Relaxed structures from a DFT study of an O vacancy holding one H in amorphous In-Ga oxide (In:Ga = 1:5)

They can include metastable forms and reference structures, such as a clean host or a free molecule. Learned potentials proposed many of the starting structures, and made any amorphous part.

A periodic cell (Ga60HIn12O107, charge +1), relaxed in r2SCAN:
180
Lattice="12.9408 0 0 0 12.9408 0 0 0 12.9408" pbc="T T T"
Ga 6.098 5.358 0.198
In 12.195 8.195 0.173
O 6.088 8.665 0.241
O 9.569 12.4 0.229
Ga 10.091 1.277 0.343
O 8.341 1.87 0.306
O 5.834 2.074 0.377
O 2.897 2.258 0.403
Ga 7.919 8.393 0.424
Ga 5.157 10.33 0.433
O 8.563 10.053 0.729
In 2.719 0.243 0.809
O 6.475 11.676 0.845
O 7.552 4.374 0.859
O 1.168 8.489 0.929
Ga 5.615 0.338 1.108
O 12.913 6.157 1.052
O 11.704 0.659 1.194
O 10.595 2.905 1.218
O 0.294 3.413 1.165
Ga 9.433 4.328 1.252
O 11.781 10.859 1.321
Ga 1.958 6.761 1.498
O 10.659 8.223 1.522
O 1.391 11.828 1.469
Ga 7.172 2.598 1.643
Ga 2.079 3.416 1.571
O 2.895 5.067 1.698
O 8.136 7.148 1.742
O 5.516 6.097 1.787
In 2.3 9.989 1.853
Ga 12.151 2.242 2.135
In 10.008 10.113 2.213
O 4.504 10.454 2.228
Ga 12.675 12.353 2.213
O 4.221 0.213 2.348
O 10.4 5.529 2.26
O 6.964 0.892 2.479
O 3.191 8.036 2.679
O 0.645 1.108 2.8
O 8.466 3.198 2.917
Ga 4.428 5.002 2.89
Ga 12.226 5.881 2.865
Ga 9.752 7.231 2.946
O 5.289 3.3 3.013
Ga 6.796 6.872 2.981
O 1.18 6.499 3.305
O 2.209 3.173 3.415
Ga 4.521 9.066 3.534
O 9.676 11.791 3.464
Ga 8.01 12.708 3.483
Ga 4.928 11.955 3.647
O 9.164 8.916 3.755
O 1.41 9.699 3.759
O 11.282 2.21 3.893
O 6.196 8.394 3.866
O 6.764 11.436 3.862
O 11.428 7.166 4.014
O 12.391 11.725 4.031
O 12.755 4.492 4.054
Ga 9.516 2.314 4.222
O 5.958 5.66 4.229
O 8.418 6.296 4.205
Ga 1.981 7.962 4.243
Ga 1.635 1.554 4.308
Ga 1.717 4.811 4.294
Ga 4.758 2.207 4.436
In 7.332 4.167 4.401
O 3.464 5.501 4.432
O 4.227 10.558 4.658
In 7.577 9.783 4.812
Ga 1.057 11.194 4.782
O 4.895 0.407 4.935
O 8.603 0.859 4.909
O 2.105 12.731 4.862
Ga 10.808 11.351 5.002
Ga 12.191 3.172 5.221
O 3.612 8.26 5.279
O 9.07 3.612 5.43
O 3.199 2.127 5.525
O 6.141 2.876 5.522
Ga 12.025 7.878 5.594
In 4.82 6.613 5.707
O 0.666 2.169 5.791
O 0.959 7.522 5.827
O 11.537 9.701 5.832
Ga 8.285 6.645 5.969
O 9.084 10.815 6.009
Ga 3.396 0.243 6.178
O 1.542 4.658 6.21
Ga 3.552 9.957 6.279
O 1.702 10.518 6.349
O 10.759 12.719 6.388
Ga 8.811 12.62 6.485
O 6.974 12.846 6.62
O 6.632 7.073 6.682
O 6.423 9.891 6.739
Ga 6.796 1.742 6.76
O 11.323 3.277 6.829
H 11.451 7.143 6.914
Ga 2.028 2.908 7.02
Ga 1.71 6.27 7.007
O 8.931 8.048 7.09
O 4.09 11.656 7.083
O 9.241 5.539 7.155
Ga 9.537 3.703 7.271
Ga 5.878 11.586 7.411
O 3.663 6.309 7.482
In 10.332 9.708 7.575
O 2.6 1.038 7.827
O 8.093 2.667 7.792
O 3.64 3.419 7.941
Ga 7.192 8.652 7.881
O 3.113 9.042 7.939
Ga 1.504 9.971 8.065
O 5.772 1.788 8.275
Ga 10.876 12.774 8.26
Ga 9.648 6.787 8.402
O 8.999 12.757 8.425
Ga 12.058 2.973 8.536
O 0.913 3.316 8.598
O 12.909 9.185 8.597
Ga 4.312 4.897 8.653
O 1.41 6.72 8.773
O 8.536 9.749 8.91
O 11.119 11.102 8.925
O 11.84 1.158 9.003
O 6.168 4.726 8.99
Ga 4.123 1.879 9.077
O 10.489 3.808 9.133
Ga 3.166 7.515 9.072
O 6.273 11.607 9.178
Ga 6.879 2.963 9.28
O 10.609 8.049 9.341
O 1.409 11.361 9.294
Ga 2.156 0.058 9.423
O 6.412 7.811 9.357
Ga 8.054 11.608 9.554
O 3.961 0.118 9.822
In 12.732 7.509 9.811
O 8.792 6.012 9.867
Ga 6.92 6.1 9.968
O 3.838 5.967 10.052
In 12.659 10.588 10.304
Ga 1.436 3.076 10.449
O 3.292 2.835 10.505
O 1.198 1.118 10.606
O 3.496 8.532 10.567
O 8.133 2.993 10.655
Ga 9.547 9.288 10.656
O 5.717 2.301 10.751
Ga 9.947 3.242 10.821
Ga 12.249 1.127 10.899
Ga 5.291 12.265 10.859
O 12.494 3.109 10.976
O 8.709 10.881 11.101
In 5.494 8.492 11.156
O 0.657 8.797 11.287
O 7.107 12.89 11.346
Ga 9.843 6.324 11.417
O 11.725 6.587 11.44
O 10.492 1.59 11.472
O 5.543 10.551 11.497
O 12.207 12.275 11.486
O 1.565 4.636 11.558
Ga 3.207 5.44 11.742
O 6.444 6.447 11.689
O 11.12 9.76 11.679
Ga 7.206 1.762 11.791
O 8.947 7.902 11.814
Ga 4.364 2.595 12.099
Ga 2.362 8.642 12.09
O 10.069 4.653 12.198
O 4.614 4.449 12.448
O 4.395 0.044 12.504
In 12.558 4.648 12.508
O 2.827 6.935 12.722
Ga 11.06 11.448 12.662
Ga 7.955 11.601 12.668
O 3.28 10.003 12.926

A periodic cell (Ga60HIn12O107, charge +1), relaxed in HSE06:
180
Lattice="12.9408 0 0 0 12.9408 0 0 0 12.9408" pbc="T T T"
Ga 6.116 5.344 0.203
In 12.212 8.174 0.17
O 6.106 8.679 0.199
O 9.593 12.391 0.178
Ga 10.115 1.267 0.316
O 8.361 1.827 0.256
O 5.859 2.082 0.399
O 2.902 2.25 0.447
Ga 7.93 8.398 0.414
Ga 5.154 10.323 0.423
O 8.575 10.056 0.727
In 2.76 0.233 0.82
O 7.594 4.358 0.818
O 6.475 11.67 0.806
O 1.169 8.487 0.938
O 12.923 6.151 1.049
Ga 5.647 0.34 1.108
O 11.704 0.668 1.196
O 10.562 2.897 1.224
O 0.284 3.417 1.184
Ga 9.466 4.368 1.203
O 11.791 10.881 1.315
Ga 1.959 6.76 1.503
O 10.685 8.236 1.511
O 1.421 11.854 1.507
Ga 7.266 2.566 1.591
Ga 2.068 3.408 1.6
O 2.889 5.059 1.721
O 8.141 7.162 1.734
O 5.562 6.052 1.817
In 2.298 9.989 1.851
Ga 12.123 2.251 2.142
O 10.411 5.547 2.243
In 10.026 10.118 2.192
O 4.508 10.443 2.216
Ga 12.681 12.366 2.219
O 4.258 0.191 2.339
O 7.019 0.874 2.443
O 3.196 8.036 2.682
O 0.592 1.119 2.844
O 8.428 3.199 2.934
Ga 4.415 5.015 2.908
Ga 12.23 5.894 2.865
Ga 9.756 7.248 2.937
Ga 6.83 6.865 3.006
O 5.249 3.321 3.107
O 1.184 6.504 3.303
O 2.181 3.17 3.442
Ga 4.53 9.066 3.521
O 9.683 11.781 3.455
Ga 8.03 12.703 3.483
O 9.17 8.942 3.725
Ga 4.933 11.954 3.657
O 1.435 9.701 3.76
O 11.246 2.268 3.896
O 6.205 8.402 3.852
O 6.768 11.451 3.873
O 11.43 7.178 4.004
O 12.392 11.702 4.026
O 12.753 4.524 4.076
Ga 9.485 2.347 4.239
O 8.421 6.336 4.191
Ga 1.993 7.96 4.239
Ga 1.591 1.555 4.34
Ga 1.715 4.82 4.308
O 5.971 5.679 4.273
In 7.224 4.098 4.383
O 3.457 5.525 4.443
Ga 4.71 2.211 4.495
O 4.224 10.552 4.646
In 7.585 9.787 4.784
Ga 1.054 11.184 4.784
O 4.847 0.404 4.942
O 8.618 0.853 4.903
O 2.068 12.737 4.89
Ga 10.806 11.347 4.993
Ga 12.177 3.198 5.218
O 3.62 8.26 5.28
O 8.976 3.622 5.44
O 3.157 2.121 5.556
O 6.096 2.852 5.58
Ga 12.026 7.88 5.586
In 4.818 6.624 5.722
O 0.634 2.189 5.813
O 0.96 7.516 5.817
O 11.52 9.696 5.831
Ga 8.275 6.623 5.96
O 9.076 10.817 5.99
Ga 3.367 0.228 6.194
O 1.55 4.664 6.22
Ga 3.545 9.95 6.267
O 1.701 10.506 6.35
O 10.753 12.705 6.379
Ga 8.806 12.616 6.472
O 6.97 12.855 6.63
O 6.632 7.069 6.689
O 6.445 9.889 6.723
Ga 6.789 1.74 6.808
O 11.284 3.282 6.812
H 11.454 7.145 6.909
Ga 2.017 2.912 7.035
Ga 1.707 6.278 7.006
O 9.249 5.547 7.15
O 8.928 8.039 7.08
O 4.093 11.638 7.07
Ga 9.507 3.713 7.264
Ga 5.881 11.571 7.397
O 3.661 6.304 7.484
In 10.306 9.715 7.552
O 2.601 1.027 7.838
O 8.086 2.672 7.816
Ga 7.194 8.642 7.864
O 3.117 9.033 7.939
O 3.62 3.418 7.979
Ga 1.521 9.972 8.071
Ga 10.876 12.762 8.244
O 5.768 1.807 8.316
Ga 9.647 6.798 8.392
O 9.002 12.73 8.411
Ga 12.04 2.964 8.505
O 0.891 3.309 8.598
O 12.937 9.185 8.619
Ga 4.314 4.901 8.653
O 1.401 6.726 8.769
O 8.553 9.737 8.894
O 11.134 11.09 8.891
O 11.823 1.157 8.987
O 6.166 4.743 9.001
Ga 4.117 1.883 9.105
O 10.496 3.806 9.132
Ga 3.155 7.508 9.076
O 6.273 11.59 9.162
Ga 6.873 2.989 9.299
O 10.622 8.034 9.338
O 1.419 11.356 9.298
Ga 2.161 0.05 9.426
O 6.43 7.824 9.364
Ga 8.05 11.586 9.535
O 3.963 0.117 9.827
In 12.739 7.518 9.818
O 8.796 6.025 9.86
O 3.824 5.959 10.05
Ga 6.928 6.115 9.978
In 12.659 10.587 10.287
Ga 1.434 3.073 10.444
O 3.284 2.812 10.538
O 1.193 1.117 10.58
O 3.496 8.508 10.575
Ga 9.555 9.284 10.647
O 8.142 2.985 10.651
O 5.717 2.329 10.775
Ga 9.953 3.244 10.814
Ga 12.257 1.129 10.877
Ga 5.293 12.266 10.856
O 12.514 3.106 11.002
In 5.494 8.509 11.135
O 8.663 10.845 11.086
O 0.654 8.794 11.303
O 7.101 12.883 11.325
Ga 9.866 6.332 11.396
O 11.743 6.592 11.438
O 10.514 1.6 11.458
O 5.484 10.554 11.483
O 12.22 12.274 11.463
O 1.578 4.635 11.551
Ga 3.218 5.437 11.747
O 6.436 6.438 11.692
O 11.124 9.774 11.654
Ga 7.206 1.749 11.766
O 8.965 7.9 11.809
Ga 4.367 2.589 12.13
Ga 2.361 8.634 12.096
O 10.084 4.663 12.18
O 4.408 0.088 12.499
O 4.614 4.448 12.468
In 12.6 4.646 12.505
Ga 11.089 11.445 12.646
O 2.816 6.925 12.728
Ga 7.971 11.596 12.656
O 3.268 9.998 12.934
